Relaxed structures from a DFT study of the aqueous equilibrium [FeCl4]⁻ + Cl⁻ + H2O ⇌ [FeCl5(H2O)]²⁻

They can include metastable forms and fragments. Learned potentials proposed many of the starting structures.

A dissolved species (5 Cl and 1 Fe atoms, charge -2, sextet), relaxed in B3LYP-D4 in a continuum of water:
6
pbc="F F F"
Fe 0 0 0
Cl -0.704 1.539 -1.577
Cl -1.094 -1.779 -1.239
Cl 2.039 -1.062 -0.272
Cl -1.331 -0.471 1.836
Cl 1.091 1.773 1.251

A dissolved species (5 Cl, 1 Fe, 2 H and 1 O atoms, charge -2, sextet), relaxed in B3LYP-D4 in a continuum of water:
9
pbc="F F F"
Fe 0.567 -0.176 0.372
Cl -0.139 -2.426 0.792
Cl 0.945 -0.784 -1.977
Cl 2.78 -0.412 1.044
Cl -0.326 0.528 2.482
Cl 0.743 2.185 -0.288
O -1.57 0.163 -0.465
H -1.54 1.127 -0.6
H -1.46 -0.205 -1.36

A dissolved species with 12 outer waters (5 Cl, 1 Fe, 24 H and 12 O atoms, charge -2, sextet), relaxed in B3LYP-D4 in a continuum of water:
42
pbc="F F F"
Fe 0.124 1.263 -1.37
Cl -0.327 3.091 -2.673
Cl -0.548 -0.237 -3.18
Cl 2.179 0.234 -1.351
Cl -1.614 0.488 -0.103
Cl 0.894 2.731 0.438
O -2.589 4.357 -0.573
H -2.417 4.018 0.328
H -1.827 4.048 -1.098
O 3.249 -2.762 1.466
H 3.45 -1.803 1.565
H 3.529 -2.988 0.547
O 0.81 0.341 2.581
H 0.18 0.663 3.268
H 0.749 1.02 1.878
O 3.966 -3.395 -1.13
H 3.136 -3.702 -1.577
H 4.567 -4.155 -1.168
O 3.472 0.025 1.717
H 3.194 0.246 0.809
H 2.649 0.145 2.236
O -1.061 1.539 4.257
H -1.444 2.092 3.538
H -1.789 0.965 4.542
O -0.366 -2.765 -1.106
H -0.061 -2.466 -0.211
H -0.464 -1.955 -1.642
O -3.545 0.887 -3.459
H -2.638 0.543 -3.32
H -4.104 0.095 -3.473
O 0.522 -2.209 1.42
H 0.526 -1.3 1.795
H 1.473 -2.476 1.431
O -1.893 2.988 1.95
H -2.189 2.181 1.491
H -0.972 3.078 1.625
O -4.642 2.693 -1.583
H -4.203 2.074 -2.205
H -3.922 3.266 -1.239
O 1.628 -4.131 -2.332
H 0.888 -3.655 -1.868
H 1.43 -5.073 -2.224

A dissolved species with 12 outer waters (5 Cl, 1 Fe, 24 H and 12 O atoms, charge -2, sextet), relaxed in B3LYP-D4 in a continuum of water:
42
pbc="F F F"
Fe 0.773 -0.406 -1.609
Cl 0.255 1.674 -2.478
Cl -0.423 -1.485 -3.44
Cl 2.713 -1.399 -2.291
Cl -0.659 -1.444 -0.129
Cl 1.947 0.67 0.222
O -3.333 2.792 -0.412
H -3.284 2.386 -1.311
H -2.456 3.223 -0.293
O 2.16 -0.967 2.994
H 1.55 -0.471 3.593
H 2.113 -0.479 2.148
O 3.483 -3.378 0.298
H 3.29 -2.769 -0.437
H 2.641 -3.413 0.815
O 4.772 -1.997 2.397
H 3.973 -1.589 2.783
H 4.418 -2.482 1.618
O 0.386 0.569 4.445
H 0.04 1.062 3.66
H -0.367 0.047 4.764
O -2.76 0.724 1.285
H -2.369 0.028 0.73
H -3.034 1.433 0.648
O -3.453 -1.141 -2.432
H -2.529 -1.377 -2.655
H -3.53 -1.321 -1.482
O -0.388 1.835 2.109
H -1.251 1.412 1.864
H 0.274 1.397 1.536
O 1.209 -3.296 1.882
H 1.51 -2.502 2.389
H 0.534 -2.933 1.282
O -3.051 1.57 -2.885
H -3.266 0.621 -2.72
H -2.078 1.582 -2.93
O -0.717 3.735 0.022
H -0.284 3.219 -0.682
H -0.574 3.193 0.829
O 0.663 0.493 -5.766
H 0.785 1.316 -5.269
H 0.321 -0.131 -5.095

A dissolved species with 12 outer waters (5 Cl, 1 Fe, 26 H and 13 O atoms, charge -2, sextet), relaxed in B3LYP-D4 in a continuum of water:
45
pbc="F F F"
Fe 0.169 -0.411 1.169
Cl -0.695 -2.405 0.019
Cl 1.211 0.247 -1.047
Cl 2.144 -1.454 1.888
Cl -1.031 -1.052 3.135
Cl 0.711 1.757 2.034
O -1.563 0.586 0.453
H -1.411 1.435 -0.026
H -2.156 0.069 -0.138
O -3.87 0.416 2.914
H -4.221 0.45 1.992
H -3.074 -0.152 2.87
O 4.795 -1.175 0.085
H 4.351 -1.532 -0.727
H 4.089 -1.251 0.758
O -3.683 3.314 0.42
H -2.966 3.22 -0.242
H -3.215 3.204 1.281
O 4.09 1.552 -0.292
H 4.484 0.662 -0.162
H 3.154 1.343 -0.479
O 1.895 -4.137 -0.723
H 1.097 -3.632 -0.455
H 1.56 -4.826 -1.318
O -3.135 -0.748 -1.41
H -2.58 -0.319 -2.102
H -2.671 -1.58 -1.206
O 3.23 -2.062 -1.99
H 2.81 -2.864 -1.597
H 2.575 -1.356 -1.81
O -1.307 0.645 -2.95
H -1.137 0.608 -3.904
H -0.464 0.385 -2.518
O -4.868 0.792 0.333
H -4.337 0.259 -0.291
H -4.476 1.699 0.291
O -1.493 2.788 -1.217
H -0.702 3.345 -1.273
H -1.457 2.188 -1.996
O -2.365 2.763 2.838
H -2.9 1.941 2.95
H -1.474 2.443 2.596
O 6.955 -2.732 0.813
H 6.193 -2.166 0.541
H 7.738 -2.259 0.493

A dissolved species with 12 outer waters (5 Cl, 1 Fe, 26 H and 13 O atoms, charge -2, sextet), relaxed in B3LYP-D4 in a continuum of water:
45
pbc="F F F"
Fe 1.993 -0.058 0.154
Cl 1.306 -2.271 -0.803
Cl 2.049 0.831 -2.136
Cl 4.276 -0.617 0.107
Cl 1.674 -0.963 2.383
Cl 2.336 2.089 1.101
O -0.129 0.373 0.055
H -0.375 1.344 0.031
H -0.53 -0.003 -0.768
O 1.289 3.864 -1.359
H 1.454 3.056 -1.884
H 1.774 3.662 -0.535
O -0.551 1.141 3.569
H 0.263 0.696 3.257
H -1.259 0.655 3.092
O -3.267 1.815 -1.226
H -3.905 2.529 -1.364
H -2.482 2.256 -0.828
O 4.19 -3.114 -1.929
H 3.241 -3.162 -1.703
H 4.505 -2.434 -1.3
O -1.355 -3.816 0.27
H -0.535 -3.425 -0.09
H -2.061 -3.188 -0.015
O -1.196 -0.854 -2.148
H -1.176 -0.35 -2.976
H -0.436 -1.465 -2.19
O -2.157 -0.411 1.825
H -1.426 -0.163 1.215
H -1.84 -1.252 2.234
O 3.744 -1.223 -4
H 3.232 -0.586 -3.464
H 3.956 -1.937 -3.361
O -0.993 2.885 -0.082
H -0.282 3.356 -0.575
H -0.972 3.237 0.845
O -3.195 -1.841 -0.429
H -2.621 -1.455 -1.124
H -3 -1.297 0.364
O -0.994 -2.741 2.792
H -0.116 -2.32 2.696
H -1.119 -3.228 1.941
O -0.867 3.65 2.525
H -1.704 3.976 2.888
H -0.732 2.762 2.944
